Relaxed surfaces of KScTe2 (R-3m)

Miller indices refer to the conventional cell with roughly a = 4.3 Å, c = 24.3 Å. A slab's termination, or an adsorbate's site, needn't be the most stable one. Unless it was free, the lattice is the bulk crystal's, which may come from another functional.

A (10-14) slab (5 K, 5 Sc and 10 Te atoms), relaxed in r2SCAN+rVV10:
20
Lattice="4.2779 0 0 0 9.4557 0 0 0 28.612" pbc="T T F"
Te 0 6.406 7.687
K 2.139 3.603 7.751
Te 0 0.849 8.172
Sc 2.139 8.255 8.288
Sc 0 0.896 11.138
K 0 5.56 11.079
Te 2.139 8.287 11.09
Te 2.139 2.886 11.32
Te 0 0.777 14.104
Sc 2.139 2.792 14.306
K 2.139 7.52 14.306
Te 0 4.808 14.508
Te 2.139 2.699 17.292
K 0 0.025 17.533
Sc 0 4.689 17.474
Te 2.139 6.753 17.522
Sc 2.139 6.786 20.324
Te 0 4.736 20.44
K 2.139 1.982 20.861
Te 0 8.635 20.925

A (10-17) slab (12 K, 12 Sc and 24 Te atoms), relaxed in r2SCAN+rVV10:
48
Lattice="8.5558 0 0 -2.139 11.821 0 0 0 30.7216" pbc="T T F"
K 6.416 11.398 7.739
Te 0.035 9.125 8.717
Te 4.241 9.126 8.718
Te -0.007 5.25 9.273
Te 4.284 5.276 9.282
Sc 2.135 7.202 9.382
Sc 6.42 7.235 9.384
K 6.379 2.747 10.258
K 2.176 2.751 10.256
Te 0 0.19 11.152
Te 4.277 0.169 11.175
Sc 0.014 10.021 11.53
Sc 4.264 10.02 11.526
Te 2.137 8.011 12.063
Te 6.418 8.027 12.065
K -0.005 5.394 12.805
K 4.282 5.404 12.814
Te 2.14 2.876 13.755
Te 6.415 2.877 13.756
Sc -0.003 0.882 14.084
Sc 4.281 0.863 14.065
Te -0.008 10.698 14.415
Te 4.286 10.695 14.414
K 2.136 8.133 15.359
K 6.42 8.122 15.362
Te 0.008 5.557 16.306
Te 4.27 5.561 16.308
Sc 2.142 3.553 16.637
Sc 6.414 3.572 16.656
Te -0.001 1.558 16.966
Te 4.279 1.558 16.966
K 0.005 10.861 17.917
K 4.274 10.851 17.907
Te 2.138 8.228 18.656
Te 6.419 8.245 18.659
Sc -0.014 6.235 19.192
Sc 4.292 6.235 19.195
Te 6.418 4.266 19.546
Te 2.139 4.244 19.569
K -0.037 1.683 20.466
K 4.316 1.688 20.464
Sc 2.136 9.02 21.337
Sc 6.421 9.053 21.34
Te 0.007 11.006 21.449
Te 4.272 10.979 21.439
Te -0.035 7.13 22.004
Te 4.314 7.129 22.003
K 2.14 4.857 22.982

A (10-11) slab (8 K, 8 Sc and 16 Te atoms), relaxed in r2SCAN+rVV10:
32
Lattice="8.4326 0 0 2.1702 8.276 0 0 0 30.2083" pbc="T T F"
K 2.402 8.235 7.65
Te 3.221 1.365 8.516
Te 4.257 5.517 8.536
Sc 5.079 3.107 9.825
Sc 6.166 7.211 9.827
Te 6.458 0.524 10.497
Te 7.488 4.664 10.543
K 1.076 1.983 11.249
K 2.125 6.025 11.266
Te 4.05 3.349 12.425
Te 5.127 7.513 12.419
Sc 5.331 0.807 13.278
Sc 6.403 4.961 13.268
Te 7.566 2.442 14.228
Te 8.66 6.572 14.221
K 2.174 3.849 15.111
K 3.252 7.996 15.098
Te 4.122 1.127 15.98
Te 5.198 5.273 15.987
Sc 6.357 2.761 16.931
Sc 7.456 6.884 16.94
Te 7.638 0.22 17.783
Te 8.732 4.332 17.789
K 3.3 5.82 18.942
K 2.179 1.586 18.959
Te 5.23 3.045 19.711
Te 6.37 7.181 19.665
Sc 6.609 0.462 20.383
Sc 7.692 4.634 20.381
Te 8.467 2.204 21.692
Te 9.601 6.328 21.672
K 3.024 3.61 22.558
